Relaxed crystal structures

K3La2V3O12 (Ia-3d), relaxed in r2SCAN:
{"group": "Ia-3d", "cell": {"a": 13.722}, "sites": [["K", "24c", 0.125, 0, 0.25], ["La", "16a", 0, 0, 0], ["V", "24d", 0.375, 0, 0.25], ["O", "96h", 0.951, 0.0468, 0.1621]]}

KSrLaV2O8 (R3m), relaxed in r2SCAN:
{"group": "R3m", "cell": {"a": 5.589, "c": 20.139}, "sites": [["K", "3a", 0, 0, 0], ["La", "3a", 0, 0, 0.2051], ["Sr", "3a", 0, 0, 0.7934], ["V", "3a", 0, 0, 0.408], ["V", "3a", 0, 0, 0.5919], ["O", "3a", 0, 0, 0.3219], ["O", "3a", 0, 0, 0.6754], ["O", "9b", 0.8364, 0.1636, 0.4398], ["O", "9b", 0.1647, 0.8353, 0.5607]]}

K3La2V3O12 (C2/c), relaxed in r2SCAN:
{"group": "C2/c", "cell": {"a": 14.174, "b": 13.759, "c": 7.119, "beta": 113.14}, "sites": [["K", "4e", 0, 0.2679, 0.25], ["K", "4b", 0, 0.5, 0], ["K", "4e", 0, 1.0123, 0.25], ["La", "8f", 0.2543, 0.6367, 0.3363], ["V", "4e", 0, 0.7522, 0.25], ["V", "8f", 0.2364, 0.8944, 0.1402], ["O", "8f", 0.4309, 0.6737, 0.5523], ["O", "8f", 0.0749, 0.6778, 0.1696], ["O", "8f", 0.3258, 0.6658, 0.0827], ["O", "8f", 0.1621, 0.4567, 0.3745], ["O", "8f", 0.2711, 0.8187, 0.352], ["O", "8f", 0.3415, 0.4835, 0.3386]]}

Rb3La2V3O12 (C2/c), relaxed in r2SCAN:
{"group": "C2/c", "cell": {"a": 14.412, "b": 13.856, "c": 7.211, "beta": 112.74}, "sites": [["Rb", "4e", 0, 0.2732, 0.25], ["Rb", "4b", 0, 0.5, 0], ["Rb", "4e", 0, 0.0201, 0.25], ["La", "8f", 0.256, 0.6386, 0.3416], ["V", "4e", 0, 0.7541, 0.25], ["V", "8f", 0.2386, 0.8946, 0.1395], ["O", "8f", 0.4329, 0.6737, 0.5514], ["O", "8f", 0.0786, 0.6807, 0.1829], ["O", "8f", 0.3212, 0.6643, 0.0818], ["O", "8f", 0.1614, 0.4552, 0.3738], ["O", "8f", 0.2703, 0.819, 0.3491], ["O", "8f", 0.3369, 0.4843, 0.3403]]}

K2NaLa2V3O12 (C2/c), relaxed in r2SCAN:
{"group": "C2/c", "cell": {"a": 14.157, "b": 13.703, "c": 7.157, "beta": 114.5}, "sites": [["K", "4e", 0, 0.2699, 0.25], ["Na", "4b", 0, 0.5, 0], ["K", "4e", 0, 0.0037, 0.25], ["La", "8f", 0.2503, 0.6376, 0.3301], ["V", "4e", 0, 0.7439, 0.25], ["V", "8f", 0.2396, 0.8964, 0.1455], ["O", "8f", 0.4262, 0.6804, 0.5575], ["O", "8f", 0.068, 0.6685, 0.1546], ["O", "8f", 0.3214, 0.6643, 0.0799], ["O", "8f", 0.1539, 0.458, 0.35], ["O", "8f", 0.2684, 0.8197, 0.3536], ["O", "8f", 0.3412, 0.4862, 0.3449]]}

CsLaV2O7 (P63/mmc), relaxed in r2SCAN:
{"group": "P6_3/mmc", "cell": {"a": 6.011, "c": 15.543}, "sites": [["Cs", "2b", 0, 0, 0.25], ["La", "2a", 0, 0, 0], ["V", "4f", "1/3", "2/3", 0.1332], ["O", "2c", "1/3", "2/3", 0.25], ["O", "12k", 0.1806, 0.3612, 0.0976]]}

KLaV2O7 (Cmcm), no spin, relaxed in r2SCAN:
{"group": "Cmcm", "cell": {"a": 5.91, "b": 10.218, "c": 15.297}, "sites": [["La", "4a", 0, 0, 0], ["K", "4c", 0, 0.9686, 0.25], ["V", "8f", 0, 0.3215, 0.135], ["O", "4c", 0, 0.3535, 0.25], ["O", "8f", 0, 0.1585, 0.1175], ["O", "16h", 0.235, 0.3904, 0.0935]]}
